Relaxed structures: P4mm BaTiO3(110) on P42/ncm AuBr(001)

3 cells of BaTiO3(110) on 4 of AuBr(001), with [001] along [100]; the film is strained by +3.6% and −0.8% in the plane and −0.6% along its normal. The learned potential PET-MAD placed the film on the substrate, for up to three pairs of terminations. DFT then relaxed up to 6 Å on each side of the interface, with the rest of the substrate held and the rest of the film rigid, and the same atoms of each slab alone.

The interface (24 Au, 21 Ba, 24 Br, 63 O and 21 Ti atoms), relaxed in r2SCAN+rVV10:
153
Lattice="4.1836 0 0 0 16.7346 0 0 0 51.2" pbc="T T F"
Br 0.002 2.089 6.625
Br 0.002 6.273 6.625
Br 0.002 10.457 6.625
Br 0.002 14.64 6.625
Au 1.048 1.041 8.618
Au 3.141 3.131 8.62
Au 1.048 5.225 8.618
Au 3.141 7.314 8.62
Au 1.048 9.409 8.618
Au 3.141 11.498 8.62
Au 1.048 13.592 8.618
Au 3.141 15.682 8.62
Br 2.095 4.176 10.604
Br 2.095 8.36 10.604
Br 2.095 12.544 10.604
Br 2.095 16.727 10.604
Br 0 2.092 12.907
Br 0 6.276 12.907
Br 0 10.459 12.907
Br 0 14.643 12.907
Au 3.138 1.046 14.893
Au 1.046 3.138 14.893
Au 3.138 5.23 14.893
Au 1.046 7.321 14.893
Au 3.138 9.413 14.893
Au 1.046 11.505 14.893
Au 3.138 13.597 14.893
Au 1.046 15.689 14.893
Br 2.092 0 16.879
Br 2.092 4.184 16.879
Br 2.092 8.367 16.879
Br 2.092 12.551 16.879
Br 4.183 2.107 19.067
Br 4.129 6.374 19.233
Br 0.082 14.53 19.163
Br 4.166 10.458 19.373
Au 1.07 1.057 21.025
Au 3.135 3.151 21.054
Au 3.212 15.673 21.073
Au 1.003 5.23 21.153
Au 1.109 13.586 21.217
Au 3.096 7.321 21.286
Au 1.023 9.4 21.358
Au 3.151 11.52 21.37
Br 2.107 0.007 23.01
Br 2.012 4.044 23.066
Br 2.09 8.32 23.319
Br 2.208 12.757 23.309
O 0.103 4.226 25.491
O 0.114 9.784 25.48
O 0.094 15.358 25.471
Ba 2.279 5.599 26.428
Ba 2.28 11.158 26.435
Ba 2.28 0.003 26.476
O 2.126 2.751 26.681
O 2.134 8.329 26.694
O 2.124 13.901 26.691
Ti 0.273 14.173 26.741
Ti 0.279 3.022 26.754
Ti 0.278 8.598 26.758
O 0.074 1.28 27.884
O 0.076 6.85 27.873
O 0.072 12.428 27.882
O 0.136 4.147 28.168
O 0.135 9.727 28.167
O 0.131 15.311 28.156
Ti 0.302 0.134 29.402
O 2.116 0.081 29.388
Ba 2.307 2.873 29.444
Ti 0.306 5.715 29.395
O 2.118 5.66 29.384
Ba 2.308 8.452 29.447
O 2.117 11.237 29.389
Ti 0.303 11.295 29.396
Ba 2.306 14.025 29.439
O 0.122 1.494 30.77
O 0.104 4.277 30.849
O 0.123 7.073 30.767
O 0.122 12.653 30.77
O 0.102 15.434 30.846
O 0.103 9.853 30.851
Ba 2.308 0.118 32.206
Ti 0.296 2.908 32.206
O 2.124 2.909 32.206
Ba 2.308 5.697 32.206
Ti 0.296 8.486 32.206
O 2.124 8.487 32.206
Ba 2.308 11.275 32.206
Ti 0.296 14.064 32.206
O 2.124 14.065 32.206
O 0.113 1.513 33.602
O 0.114 4.302 33.605
O 0.113 7.091 33.602
O 0.114 9.88 33.605
O 0.113 12.669 33.602
O 0.114 15.458 33.605
Ti 0.296 0.118 35.001
O 2.124 0.119 35.002
Ba 2.308 2.908 35.001
Ti 0.296 5.697 35.001
O 2.124 5.698 35.002
Ba 2.308 8.486 35.001
Ti 0.296 11.275 35.001
O 2.124 11.276 35.002
Ba 2.308 14.064 35.001
O 0.114 1.513 36.4
O 0.113 4.302 36.397
O 0.114 7.091 36.4
O 0.113 9.88 36.397
O 0.114 12.669 36.4
O 0.113 15.458 36.397
Ba 2.308 0.118 37.796
Ti 0.296 2.908 37.796
O 2.124 2.909 37.797
Ba 2.308 5.697 37.796
Ti 0.296 8.486 37.796
O 2.124 8.487 37.797
Ba 2.308 11.275 37.796
Ti 0.296 14.064 37.796
O 2.124 14.065 37.797
O 0.113 1.513 39.192
O 0.114 4.302 39.195
O 0.113 7.091 39.192
O 0.114 9.88 39.195
O 0.113 12.669 39.192
O 0.114 15.458 39.195
O 2.117 0.127 40.617
Ti 0.308 0.168 40.612
Ba 2.318 2.909 40.562
Ti 0.308 5.747 40.612
O 2.117 5.705 40.617
Ba 2.318 8.487 40.562
Ti 0.308 11.325 40.612
O 2.117 11.283 40.617
Ba 2.318 14.065 40.562
O 0.131 4.207 41.863
O 0.131 9.785 41.863
O 0.131 15.364 41.863
O 0.07 1.33 42.112
O 0.07 6.908 42.112
O 0.07 12.486 42.112
O 2.131 2.777 43.332
Ti 0.289 3.061 43.262
O 2.131 8.355 43.332
Ti 0.289 8.639 43.262
O 2.131 13.934 43.332
Ti 0.289 14.217 43.262
Ba 2.296 0.043 43.575
Ba 2.296 5.621 43.575
Ba 2.296 11.199 43.575
O 0.11 4.241 44.545
O 0.11 9.82 44.545
O 0.11 15.398 44.545

The strained slab of P4mm BaTiO3(110) alone (21 Ba, 63 O and 21 Ti atoms), relaxed in r2SCAN+rVV10:
105
Lattice="4.1836 0 0 0 16.7346 0 0 0 33.6" pbc="T T F"
O 0.101 4.204 7.273
O 0.101 9.783 7.273
O 0.101 15.36 7.273
Ba 2.275 5.571 8.236
Ba 2.275 11.15 8.236
Ba 2.275 16.728 8.236
O 2.123 2.74 8.483
Ti 0.272 3.013 8.544
O 2.123 8.318 8.483
Ti 0.272 8.591 8.544
O 2.123 13.896 8.483
Ti 0.272 14.169 8.544
O 0.068 1.264 9.666
O 0.068 6.842 9.666
O 0.068 12.42 9.666
O 0.128 4.142 9.957
O 0.128 9.72 9.957
O 0.128 15.298 9.957
Ti 0.298 0.129 11.189
O 2.112 0.074 11.176
Ba 2.301 2.865 11.238
Ti 0.298 5.708 11.189
O 2.112 5.652 11.176
Ba 2.301 8.443 11.238
O 2.112 11.23 11.176
Ti 0.298 11.286 11.189
Ba 2.301 14.021 11.238
O 0.116 1.487 12.558
O 0.098 4.269 12.64
O 0.116 7.066 12.558
O 0.098 9.847 12.64
O 0.116 12.644 12.558
O 0.098 15.425 12.64
Ba 2.302 0.111 13.999
Ti 0.29 2.9 13.999
O 2.118 2.901 14
Ba 2.302 5.689 13.999
Ti 0.29 8.478 13.999
O 2.118 8.479 14
Ba 2.302 11.267 13.999
Ti 0.29 14.056 13.999
O 2.118 14.057 14
O 0.107 1.505 15.396
O 0.108 4.294 15.398
O 0.107 7.083 15.396
O 0.108 9.872 15.398
O 0.107 12.661 15.396
O 0.108 15.45 15.398
Ti 0.29 0.111 16.794
O 2.118 0.111 16.795
Ba 2.302 2.9 16.794
Ti 0.29 5.689 16.794
O 2.118 5.69 16.795
Ba 2.302 8.478 16.794
Ti 0.29 11.267 16.794
O 2.118 11.268 16.795
Ba 2.302 14.056 16.794
O 0.108 1.505 18.193
O 0.107 4.294 18.191
O 0.108 7.083 18.193
O 0.107 9.872 18.191
O 0.108 12.661 18.193
O 0.107 15.45 18.191
Ba 2.302 0.111 19.589
Ti 0.29 2.9 19.589
O 2.118 2.901 19.59
Ba 2.302 5.689 19.589
Ti 0.29 8.478 19.589
O 2.118 8.479 19.59
Ba 2.302 11.267 19.589
Ti 0.29 14.056 19.589
O 2.118 14.057 19.59
O 0.107 1.505 20.986
O 0.108 4.294 20.988
O 0.107 7.083 20.986
O 0.108 9.872 20.988
O 0.107 12.661 20.986
O 0.108 15.45 20.988
O 2.111 0.119 22.41
Ti 0.302 0.16 22.405
Ba 2.312 2.901 22.355
Ti 0.302 5.739 22.405
O 2.111 5.697 22.41
Ba 2.312 8.479 22.355
Ti 0.302 11.317 22.405
O 2.111 11.275 22.41
Ba 2.312 14.057 22.355
O 0.125 4.199 23.656
O 0.125 9.777 23.656
O 0.125 15.356 23.656
O 0.064 1.322 23.905
O 0.064 6.9 23.905
O 0.064 12.478 23.905
O 2.125 2.769 25.125
Ti 0.283 3.053 25.055
O 2.125 8.348 25.125
Ti 0.283 8.631 25.055
O 2.125 13.926 25.125
Ti 0.283 14.209 25.055
Ba 2.29 0.035 25.368
Ba 2.29 5.613 25.368
Ba 2.29 11.191 25.368
O 0.103 4.233 26.338
O 0.103 9.812 26.338
O 0.103 15.39 26.338
